Relaxed surfaces of La7ThSiTa7O32 (P1)

Miller indices refer to the conventional cell with roughly a = 9.4 Å, b = 11.1 Å, c = 9.5 Å, alpha = 54.5°, beta = 78.0°, gamma = 54.0°. A slab's termination, or an adsorbate's site, needn't be the most stable one. Unless it was free, the lattice is the bulk crystal's, which may come from another functional.

A (100) slab (14 La, 64 O, 2 Si, 14 Ta and 2 Th atoms), relaxed in r2SCAN with the first 40 atoms held:
96
Lattice="9.5394 0 0 -3.1226 9.025 0 0 0 28.8633" pbc="T T F"
Ta 3.501 2.843 11.861
O 1.583 3.401 11.941
Ta 0.214 4.866 11.937
O -1.103 6.38 11.931
Ta 6.609 7.198 11.879
O 4.766 7.952 11.946
Ta 6.539 0.386 11.955
O 5.291 1.928 12.001
O 7.67 1.397 13.165
O 2.79 1.521 13.234
La 6.652 3.717 13.226
O 1.202 5.923 13.18
La 0.27 8.222 13.185
O 6.043 6.023 13.281
La 3.577 6.188 13.284
Th 0.427 1.621 13.467
O 4.119 3.852 13.462
O -2.276 8.377 13.52
O -0.471 3.874 13.606
O 2.649 8.523 13.573
O 6.098 2.675 15.257
O 4.393 7.076 15.301
O -0.282 7.23 15.258
O 1.167 2.459 15.451
La 3.588 2.799 15.547
O 7.373 5.004 15.647
O 2.634 5.069 15.562
La 6.763 7.352 15.615
La 6.628 0.346 15.655
O 4.168 0.522 15.651
O 9.039 0.679 15.65
La 0.263 4.868 15.677
O 1.677 0.184 16.825
Si 0.4 1.591 16.849
O -0.942 2.929 16.873
Ta 6.781 3.674 16.871
O 4.889 4.522 16.86
Ta 3.609 6.089 16.878
O 2.214 7.513 16.887
Ta 0.277 8.305 16.864
O 2.599 1.58 7.874
O 7.353 1.663 7.886
O 1.103 6.144 7.865
O 5.648 6.059 8.096
O -2.42 8.456 8.121
O -0.724 4.085 8.186
O 3.985 4.073 8.34
O 2.435 8.615 8.266
La 4.904 1.907 8.501
La 1.684 3.921 8.462
La -1.631 6.177 8.589
La 4.803 8.34 8.567
Ta 1.731 0.567 9.234
Ta 7.989 2.772 9.274
O 6.306 3.757 9.342
Si 4.857 5.151 9.331
Ta 1.704 7.217 9.285
O 0.353 1.981 9.39
O -0.129 8.03 9.41
O 3.541 6.416 9.457
O 7.343 1.064 10.342
O 1.03 5.495 10.344
O 3.14 1.671 10.376
O 6.056 6.096 10.447
O 4.177 4.34 10.845
O -2.269 8.814 10.956
O -1.166 3.705 11.109
O 2.059 8.223 11.097
O -0.333 6.604 17.832
O 5.038 7.122 17.827
O 6.082 2.037 17.868
O 1.438 2.6 17.972
O 9.125 0.817 18.237
O 7.105 4.662 18.549
O 2.722 5.389 18.484
O 3.818 0.179 18.584
O 3.488 8.929 19.317
Ta 5.414 8.297 19.396
Ta 5.254 1.348 19.534
O 3.873 2.813 19.492
Ta 2.094 3.662 19.509
O 0.287 4.541 19.497
O -2.342 7.477 19.485
Ta -1.11 5.909 19.565
La 8.54 2.541 19.906
Th 2.257 7.052 20.208
La 5.316 4.724 20.32
La 2.15 0.235 20.416
O 6.281 2.502 20.623
O 4.56 6.947 20.563
O 1.382 2.431 20.736
O 0.025 7.025 20.661
O 9.081 0.42 20.807
O 2.714 4.931 20.917
O 4.577 0.247 20.987
O 7.507 5.075 20.995

A (111) slab (14 La, 64 O, 2 Si, 14 Ta and 2 Th atoms), relaxed in r2SCAN with the first 40 atoms held:
96
Lattice="9.4416 0 0 -1.9347 9.3412 0 0 0 29.8681" pbc="T T F"
Ta 8.538 0.135 12.249
O -1.01 8.858 12.287
O -0.065 4.152 12.39
O 6.496 5.403 12.381
La -0.502 6.542 12.517
O 5.018 3.079 12.699
O -0.237 1.579 13.499
O 4.791 0.477 13.759
O 3.927 5.282 13.817
Th 3.094 7.455 13.817
O 5.936 8.474 13.78
Ta 5.698 4.494 13.912
O 1.855 3.248 14.032
La 2.063 0.728 14.105
Ta -0.136 3.533 14.187
O 0.894 7.755 14.321
O 7.359 3.415 14.381
O -0.072 5.401 14.788
O 6.28 5.992 15.08
La 6.059 1.355 15.599
O 5.096 3.585 15.587
O -1.143 7.714 15.636
Ta 6.398 7.9 15.647
O 4.287 8.13 15.674
Si 0.453 6.88 15.85
O 2.109 6.304 15.871
O 3.189 1.553 15.997
O 0.334 2.876 16.08
La 2.789 3.982 16.142
O 8.397 0.438 16.336
O 1.031 8.304 16.967
La 6.493 4.822 17.294
O -0.06 5.991 17.302
O 7.211 2.546 17.445
O 6.092 7.258 17.425
O 5.115 0.596 17.629
Ta 9.005 1.909 17.557
Ta 3.112 0.752 17.718
La 3.334 7.422 17.743
O 4.223 5.186 17.778
O 1.86 2.012 7.789
O 0.062 4.185 8.178
O 4.011 3.59 8.341
Ta 1.931 3.715 8.424
La -0.569 6.621 8.404
O -1.414 8.706 8.398
O 6.617 2.122 8.55
O 6.233 6.621 8.705
La 5.784 9.087 8.825
O 2.094 5.752 8.854
O 3.604 8.161 8.987
Si 5.27 2.871 9.088
La 1.887 0.668 9.816
O 5.976 4.054 10.026
O 0.792 7.798 9.964
O 4.544 1.772 10.093
Ta 2.612 7.123 10.111
O 1.588 3.167 10.157
La 8.339 3.318 10.177
O 8.086 5.755 10.374
Ta 6.026 6.012 10.443
O 9.019 1.054 10.49
O 4.12 5.933 10.784
O 6.093 7.927 11.084
O 3.023 8.597 11.57
Ta 4.926 1.161 11.926
O 6.884 1.223 11.913
La 2.773 4.035 12.02
O 2.959 1.432 12.08
O 1.865 6.294 12.064
O 1.166 0.767 18.122
O 3.172 2.726 18.359
O 0.121 3.482 18.75
Ta 0.131 5.419 19.141
O 2.036 5.575 19.118
O 7.532 5.686 19.287
La 7.182 8.139 19.266
O 8.496 1.113 19.417
Ta 3.565 4.268 19.592
O 4.641 8.228 19.614
O 3.717 0.247 19.713
O 5.403 3.633 19.803
La 6.172 1.395 19.899
O 0.016 7.375 19.91
O 2.455 3.369 20.827
Th 0.331 2.516 20.947
O 4.206 5.686 20.878
O -0.113 4.786 20.993
Ta 0.937 8.577 20.994
La 6.77 4.878 21.302
O 7.641 2.742 21.447
Ta 4.409 7.676 21.369
O 1.523 0.348 21.625
O 6.246 7.298 21.629
O 6.222 0.098 21.895
O 2.327 7.675 21.855

A (321) slab (28 La, 128 O, 4 Si, 28 Ta and 4 Th atoms), relaxed in r2SCAN with the first 81 atoms held:
192
Lattice="14.72 0 0 -6.4858 14.132 0 0 0 28.012" pbc="T T F"
O 10.786 1.076 11.84
O 7.509 8.293 11.779
O -0.084 0.825 11.923
O -3.178 7.971 11.917
O 3.702 1.746 12.022
O 1.171 3.338 12.053
O -2.065 10.313 12.057
Ta 1.721 1.43 12.24
Si -1.532 8.502 12.21
O 0.231 8.927 12.216
Ta -0.053 5.017 12.3
La 7.213 5.835 12.297
Ta -3.202 11.895 12.304
La 8.656 2.163 12.375
O -1.075 6.668 12.414
La 5.349 9.241 12.361
Th 4.088 12.867 12.454
O -4.363 13.599 12.522
O 6.31 1.164 12.605
O 2.96 8.198 12.594
La 8.039 12.6 12.63
Ta 5.188 2.837 12.653
La 11.305 5.601 12.679
La 9.543 9.001 12.85
Ta 1.817 9.833 12.771
La 12.774 1.966 12.874
Ta 3.423 6.264 12.86
Ta 0.196 13.364 12.862
O 2.065 13.854 13.046
O 3.944 4.341 13.085
O 5.214 6.876 13.096
O 0.698 11.453 13.08
O 1.465 5.902 13.189
O -1.771 12.934 13.152
O 6.854 3.692 13.327
O 9.199 6.582 13.308
O 3.595 10.816 13.39
O 5.979 13.608 13.485
O 10.92 3.378 13.571
O 7.693 10.468 13.56
O -0.78 4.121 14.006
O -1.7 8.624 13.976
O -3.981 11.103 14.036
O 1.601 1.671 14.17
O 4.834 2.468 14.622
O 8.862 2.089 14.713
O 5.597 9.215 14.711
O 1.646 9.512 14.651
O 3.362 6.217 14.918
O 0.085 13.434 14.857
O 7.213 5.965 15.001
O 4.118 13.111 14.995
O 11.718 1.322 15.135
O 10.999 6.887 15.1
O 8.468 8.478 15.131
Ta 9.018 6.57 15.318
Si 5.764 13.642 15.288
O 7.528 14.067 15.294
La 4.412 0.249 15.439
Ta 10.581 2.904 15.382
Ta 7.244 10.157 15.379
La -0.21 10.976 15.375
Th 3.151 3.876 15.532
La 1.232 7.304 15.453
O 6.222 11.809 15.493
O 9.419 4.608 15.6
La 7.101 3.609 15.708
O -1.113 6.304 15.683
Ta -2.235 7.977 15.731
O -4.463 13.339 15.673
Ta 0.88 0.842 15.849
La 3.882 10.741 15.757
La 8.606 0.009 15.928
Ta -0.741 4.372 15.94
Ta -4 11.404 15.938
La 5.351 7.106 15.952
O 1.128 4.862 16.124
O -0.24 2.462 16.158
O 12.011 3.943 16.23
O -3.479 9.482 16.163
O -2.209 12.017 16.174
O 10.222 4.66 8.114
O 6.617 12.821 8.095
O 2.514 5.907 8.437
O -0.749 13.001 8.395
O -1.6 6.428 8.517
O -4.61 13.473 8.475
O 0.017 3.011 8.746
O 1.888 12.025 8.681
O 5.259 5.347 8.821
O 0.846 9.599 8.845
O -2.989 9.909 8.787
O 4.471 2.864 8.884
O 4.476 10.833 8.898
O 12.252 1.608 9.03
O 7.334 3.799 9.017
O 9.053 0.438 9.092
La -0.064 0.539 9.054
La 12.646 4.144 9.131
La 0.488 7.302 9.093
O 3.15 8.418 9.052
Ta 2.621 10.403 9.204
La 3.933 0.448 9.325
Si 5.707 3.828 9.341
Ta 3.996 6.704 9.301
O 7.167 10.057 9.25
La -4.91 11.335 9.266
Ta 0.758 13.7 9.257
Ta 9.091 4.584 9.537
Th -3.243 7.72 9.481
Ta 6.094 11.801 9.492
La 1.945 3.753 9.616
O 8.115 6.417 9.639
O 6.387 1.101 9.72
La -1.082 10.793 9.719
Ta 10.694 1.028 9.824
Ta 7.557 8.255 9.899
O 9.414 8.775 9.92
O 9.98 2.809 9.995
O 5.632 7.775 10.019
O 1.923 1.436 10.226
O 4.818 13.307 10.164
O 7.822 12.57 10.316
O 10.852 5.674 10.362
O -1.29 8.422 10.435
O 0.462 5.418 10.498
O -2.806 12.404 10.484
O 3.43 5.988 10.928
O 0.376 12.884 10.94
O 5.663 3.825 11.015
O 2.553 10.622 11.052
O -1.675 4.017 11.547
O 8.824 4.406 11.528
O -4.87 11.063 11.617
O 5.743 11.396 11.564
O 8.765 11.009 16.214
O 5.11 4.634 16.43
O -0.601 8.865 16.412
O 1.772 11.703 16.434
O 2.638 1.855 16.482
O 6.963 1.494 16.809
O 3.623 8.593 16.76
O 5.626 13.785 17.013
O 9.836 2.171 17.145
O 6.624 9.232 17.135
O 8.824 6.848 17.249
O 4.746 0.331 17.683
O 0.698 0.52 17.74
O -2.625 7.557 17.681
O 1.479 7.33 17.75
O -0.844 4.436 17.926
O -4.089 11.385 17.954
O 3.324 4.165 18.112
Si 4.948 4.734 18.121
O 4.432 6.413 18.194
O -0.164 11.079 18.224
Ta 1.648 11.677 18.322
O 3.617 12.111 18.26
O 6.637 5.22 18.363
O 1.108 13.472 18.513
La -0.945 2.095 18.618
Th 10.493 9.071 18.568
Ta 6.355 1.321 18.719
O 5.429 3.04 18.682
Ta 3.208 8.073 18.696
Ta 5.217 13.215 18.709
La -0.434 8.624 18.843
La 2.87 1.672 18.888
Ta 8.319 6.13 18.891
O 2.086 9.811 18.946
Ta 9.857 2.406 18.98
O 9.271 4.396 18.995
La 1.2 5.27 19.031
La 11.983 5.515 18.962
Ta 6.624 9.482 18.969
O 6.178 11.444 18.96
La -2.105 12.461 18.969
La 8.752 12.568 18.953
O 10.57 0.567 19.267
O 4.83 9.004 19.407
O 8.465 10.103 19.363
O 8.064 1.951 19.499
O 0.965 2.881 19.501
O 11.58 3.107 19.456
O 7.291 7.679 19.468
O -2.475 9.778 19.528
O 6.761 13.968 19.543
O 9.947 6.964 19.612
O -0.829 6.505 19.702
O -4.039 13.563 19.653
O 5.437 0.444 20.055
O 2.51 7.076 20.068

A (001) slab (14 La, 64 O, 2 Si, 14 Ta and 2 Th atoms), relaxed in r2SCAN with the first 40 atoms held:
96
Lattice="9.3843 0 0 -2.9082 8.9825 0 0 0 30.1815" pbc="T T F"
O 1.767 2.11 12.34
O 5.015 6.627 12.354
O 2.965 4.523 12.512
O 9.103 0.044 12.574
Ta 3.565 2.611 12.69
O 4.389 0.833 12.888
O 7.585 5.338 12.913
Ta 6.77 7.121 12.897
O 5.203 3.66 13.366
Ta 7.136 3.448 13.517
Ta 0.985 7.971 13.537
O -0.931 8.159 13.464
O -0.263 3.457 13.754
O 3.01 7.997 13.909
O 1.098 6.121 13.99
O 7.172 1.598 14.104
La 0.657 1.33 14.4
La 3.925 5.815 14.372
O 2.952 2.464 14.686
O 6.181 6.997 14.765
O 7.031 4.025 15.416
O 0.883 8.538 15.458
La -0.058 4.992 15.753
Th 6.225 0.416 15.87
O 8.755 0.2 16.13
O 2.621 4.859 16.121
O 0.814 2.888 16.33
O 4.219 7.377 16.407
Ta 2.812 2.999 16.601
Si 6.022 7.497 16.586
O 4.757 2.927 16.678
O -1.589 7.532 16.709
O 5.886 5.776 17.14
O 2.416 1.156 17.32
Ta 6.377 3.937 17.297
Ta 0.11 8.286 17.284
O 6.921 1.894 17.5
O 0.702 6.404 17.546
O -1.182 4.207 17.81
O 2.037 8.734 17.758
O 2.413 7.458 7.826
O -0.834 3.017 7.934
La 4.586 8.387 8.212
Th 1.39 3.826 8.425
O 3.791 3.665 8.528
O -2.262 8.352 8.478
O 5.532 6.37 8.638
O -0.088 6.45 8.82
O 2.347 1.879 8.931
O 5.826 2.18 8.958
Si 4.083 2.123 9.245
Ta -1.971 6.636 9.183
O 4.138 0.37 9.503
Ta 7.567 2.85 9.544
Ta 1.623 7.468 9.498
O 7.114 4.717 9.764
O 8.083 0.92 9.892
O 2.029 5.389 9.868
O 0.215 3.222 10.205
O 3.463 7.653 10.165
La 4.381 5.196 10.403
La 1.002 0.788 10.534
O 4.118 2.665 10.836
O -1.942 7.265 10.928
O 7.21 2.744 11.641
O 1.087 7.366 11.609
La 6.794 0.255 11.996
La 0.682 4.823 11.99
La -0.167 1.587 18.123
La 3.027 6.166 18.152
O 5.921 8.09 18.395
O 2.787 3.701 18.473
O 5.744 3.727 19.212
O -0.341 8.16 19.257
La 5.558 1.148 19.665
La -0.555 5.616 19.734
O 0.434 3.166 19.933
O 3.626 7.667 19.9
O 7.891 1.021 20.132
O 1.765 5.512 20.234
O 2.998 1.78 20.442
O 6.239 6.237 20.414
Ta 5.489 8.033 20.427
Ta 2.234 3.549 20.597
Ta 5.83 4.311 20.989
Ta -0.31 8.8 21.001
O 0.694 0.129 21.224
O 3.957 4.605 21.359
O 7.731 4.448 21.482
O 1.597 8.963 21.458
O 6.03 2.577 21.646
O -0.147 7.106 21.731
La -0.71 2.369 21.86
La 2.607 6.944 21.904
O 4.75 7.875 22.16
O 1.476 3.333 22.271
